Relaxed point defects in LaYRu4Si4 (Cmmm)

Each is one defect in a periodic cell, named by the atoms that it adds and removes. Nearby atoms may have rearranged, and its site needn't be the most stable one. Unless it was free, the lattice is the bulk crystal's, which may come from another functional.

One La vacancy (La5Ru24Si24Y6), relaxed in r2SCAN:
59
Lattice="0 -9.7383 0 8.9114 4.8691 0 0 0 11.8773" pbc="T T T"
Si 0 -6.216 0
Si 5.955 -6.173 0
La 2.959 -4.869 0
Si 5.955 -3.565 0
Si 0 -3.522 0
Si 2.957 -1.304 0
La 5.953 0 0
Si 2.957 1.304 0
Ru 1.468 -7.326 1.477
Ru 7.443 -2.457 1.477
Ru 1.468 -2.412 1.477
Ru 4.456 -2.435 1.48
Ru 4.456 2.435 1.48
Ru 7.443 2.457 1.477
Si 0 -8.439 2.95
Si 2.95 -6.219 2.95
Y 0 -4.869 2.958
Y 5.929 -4.869 2.963
Si 2.95 -3.52 2.95
Si 0 -1.299 2.95
Si 5.961 -1.35 2.95
Y 2.982 0 2.963
Si 5.961 1.35 2.95
Ru 1.476 -7.315 4.439
Ru 1.476 -2.423 4.439
Ru 4.456 -2.435 4.436
Ru 7.435 -2.446 4.439
Ru 4.456 2.435 4.436
Ru 7.435 2.446 4.439
Si 0 -6.2 5.939
Si 5.94 -6.209 5.939
La 2.962 -4.869 5.939
Si 0 -3.538 5.939
Si 5.94 -3.529 5.939
Si 2.972 -1.34 5.939
La 0 0 5.939
La 5.949 0 5.939
Si 2.972 1.34 5.939
Ru 1.476 -7.315 7.438
Ru 1.476 -2.423 7.438
Ru 4.456 -2.435 7.442
Ru 7.435 -2.446 7.438
Ru 4.456 2.435 7.442
Ru 7.435 2.446 7.438
Si 0 -8.439 8.927
Si 2.95 -6.219 8.927
Y 0 -4.869 8.919
Y 5.929 -4.869 8.914
Si 2.95 -3.52 8.927
Si 0 -1.299 8.927
Si 5.961 -1.35 8.927
Y 2.982 0 8.914
Si 5.961 1.35 8.927
Ru 1.468 -7.326 10.401
Ru 7.443 -2.457 10.401
Ru 1.468 -2.412 10.401
Ru 4.456 -2.435 10.397
Ru 4.456 2.435 10.397
Ru 7.443 2.457 10.401

One Y vacancy (La6Ru24Si24Y5), relaxed in r2SCAN:
59
Lattice="0 -9.7383 0 8.9114 4.8691 0 0 0 11.8773" pbc="T T T"
Si 0.006 -6.212 0.008
Si 5.935 -6.212 0.008
La 2.97 -4.869 0.002
Si 0.006 -3.527 0.008
Si 5.935 -3.527 0.008
Si 2.97 -1.337 0
La 0 0 0.01
La 5.941 0 0.01
Si 2.97 1.337 0
Ru 1.493 -7.293 1.507
Ru 4.448 -7.293 1.507
Ru 1.493 -2.445 1.507
Ru 4.448 -2.445 1.507
Ru 7.426 -2.435 1.508
Ru 7.426 2.435 1.508
Si 0.007 -8.413 2.969
Si 2.97 -6.193 2.969
Y 0.013 -4.869 2.969
Y 5.928 -4.869 2.969
Si 2.97 -3.546 2.969
Si 0.007 -1.325 2.969
Si 5.934 -1.325 2.969
Si 5.934 1.325 2.969
Ru 1.493 -7.293 4.432
Ru 4.448 -7.293 4.432
Ru 1.493 -2.445 4.432
Ru 4.448 -2.445 4.432
Ru 7.426 -2.435 4.431
Ru 7.426 2.435 4.431
Si 0.006 -6.212 5.93
Si 5.935 -6.212 5.93
La 2.97 -4.869 5.937
Si 0.006 -3.527 5.93
Si 5.935 -3.527 5.93
Si 2.97 -1.337 5.938
La 0 0 5.929
La 5.941 0 5.929
Si 2.97 1.337 5.938
Ru 1.487 -7.306 7.44
Ru 1.487 -2.433 7.44
Ru 4.454 -2.433 7.44
Ru 7.426 -2.435 7.436
Ru 4.454 2.433 7.44
Ru 7.426 2.435 7.436
Si 2.97 -6.187 8.908
Y 0.003 -4.869 8.908
Y 5.938 -4.869 8.908
Si 2.97 -3.551 8.908
Si 8.908 -3.543 8.908
Si 5.944 -1.327 8.908
Y 2.97 0 8.908
Si 5.944 1.327 8.908
Si 8.908 3.543 8.908
Ru 1.487 -7.306 10.376
Ru 1.487 -2.433 10.376
Ru 4.454 -2.433 10.376
Ru 7.426 -2.435 10.38
Ru 4.454 2.433 10.376
Ru 7.426 2.435 10.38

One Ru vacancy (La6Ru23Si24Y6), relaxed in r2SCAN:
59
Lattice="0 -9.7383 0 8.9114 4.8691 0 0 0 11.8773" pbc="T T T"
La 0.019 -9.692 0.015
Si 0.015 -6.262 0.016
La 2.952 -4.915 0.015
Si 0.009 -3.55 0.012
Si 2.962 -1.319 0.012
Si 2.955 1.393 0.016
Ru 1.485 -2.435 1.503
Ru 4.441 -2.444 1.499
Ru 7.41 -2.431 1.493
Ru 4.472 2.431 1.493
Ru 7.441 2.444 1.499
Si 0.036 -8.322 2.937
Si 2.935 -6.285 2.937
Y 0 -4.896 2.969
Y 5.941 -4.869 2.982
Si 2.956 -3.571 2.961
Si 0.015 -1.298 2.961
Si 5.921 -1.32 2.972
Y 2.971 0.027 2.969
Si 5.961 1.32 2.972
Ru 1.485 -2.435 4.431
Ru 4.449 -2.449 4.433
Ru 7.438 -2.426 4.432
Ru 4.444 2.426 4.432
Ru 7.433 2.449 4.433
Ru 1.485 -7.304 4.462
Si 5.938 -6.204 5.933
La 2.979 -4.864 5.939
Si 5.944 -3.534 5.933
Si 2.972 -1.341 5.935
La 5.941 0 5.943
Si 8.91 1.341 5.935
La 8.903 4.864 5.939
Si 8.907 -1.315 5.956
Si 2.975 1.315 5.956
Ru 1.485 -7.304 7.442
Ru 4.456 -7.302 7.438
Ru 1.485 -2.435 7.441
Ru 4.456 -2.438 7.437
Ru 7.426 -2.437 7.438
Ru 7.426 2.438 7.437
Si 2.977 -6.175 8.9
Y 5.941 -4.869 8.904
Si 8.905 -3.563 8.9
Si 2.972 -3.541 8.918
Si 5.94 -1.324 8.909
Y 2.981 -0.01 8.904
Y 8.901 0.01 8.904
Si 5.942 1.324 8.909
Si 8.91 3.541 8.918
Ru 1.485 -7.304 10.365
Ru 4.452 -7.303 10.385
Ru 1.485 -2.435 10.395
Ru 4.449 -2.425 10.386
Ru 7.43 -2.435 10.385
Ru 7.433 2.425 10.386
Si 5.959 -6.191 11.868
Si 5.923 -3.547 11.868
La 5.941 0 11.872

One Si vacancy (La6Ru24Si23Y6), relaxed in r2SCAN:
59
Lattice="0 -9.7383 0 8.9114 4.8691 0 0 0 11.8773" pbc="T T T"
Si 0 -6.283 0.047
La 2.944 -4.91 0.011
Si 5.951 -3.543 0.018
La 5.968 -0.041 0.011
Si 2.96 1.326 0.018
La 0 -9.696 0.072
Ru 4.447 -2.454 1.492
Ru 1.487 -2.449 1.492
Ru 4.465 2.416 1.492
Ru 7.425 2.421 1.492
Ru 1.493 -7.338 1.589
Ru 7.418 -2.468 1.589
Si 3.008 -6.195 2.969
Y 0 -4.887 2.969
Y 5.932 -4.875 2.969
Si 2.968 -3.555 2.969
Si 0 -1.43 2.969
Si 5.903 -1.325 2.969
Y 2.979 -0.006 2.969
Si 5.944 1.314 2.969
Ru 1.493 -7.338 4.349
Ru 7.418 -2.468 4.349
Ru 4.447 -2.454 4.447
Ru 1.487 -2.449 4.446
Ru 4.465 2.416 4.447
Ru 7.425 2.421 4.446
La 0 -9.696 5.867
Si 0 -6.283 5.892
La 2.944 -4.91 5.927
Si 0 -3.554 5.942
Si 5.951 -3.543 5.921
La 5.968 -0.041 5.927
Si 2.96 1.326 5.921
Si 5.938 -6.208 5.95
Si 2.974 -1.339 5.95
Ru 1.482 -7.33 7.436
Ru 4.463 -2.454 7.435
Ru 7.429 -2.46 7.436
Ru 1.48 -2.443 7.435
Ru 4.449 2.415 7.435
Ru 7.431 2.426 7.435
Si 0 -8.446 8.908
Si 2.967 -6.209 8.908
Y 0 -4.896 8.908
Y 5.938 -4.894 8.908
Si 2.964 -3.557 8.908
Si 0 -1.322 8.908
Si 5.944 -1.34 8.908
Y 2.974 -0.025 8.908
Si 5.947 1.312 8.908
Ru 1.482 -7.33 10.38
Ru 4.463 -2.454 10.381
Ru 7.429 -2.46 10.38
Ru 1.48 -2.443 10.381
Ru 4.449 2.415 10.381
Ru 7.431 2.426 10.381
Si 5.938 -6.208 11.866
Si 0 -3.554 11.874
Si 2.974 -1.339 11.866
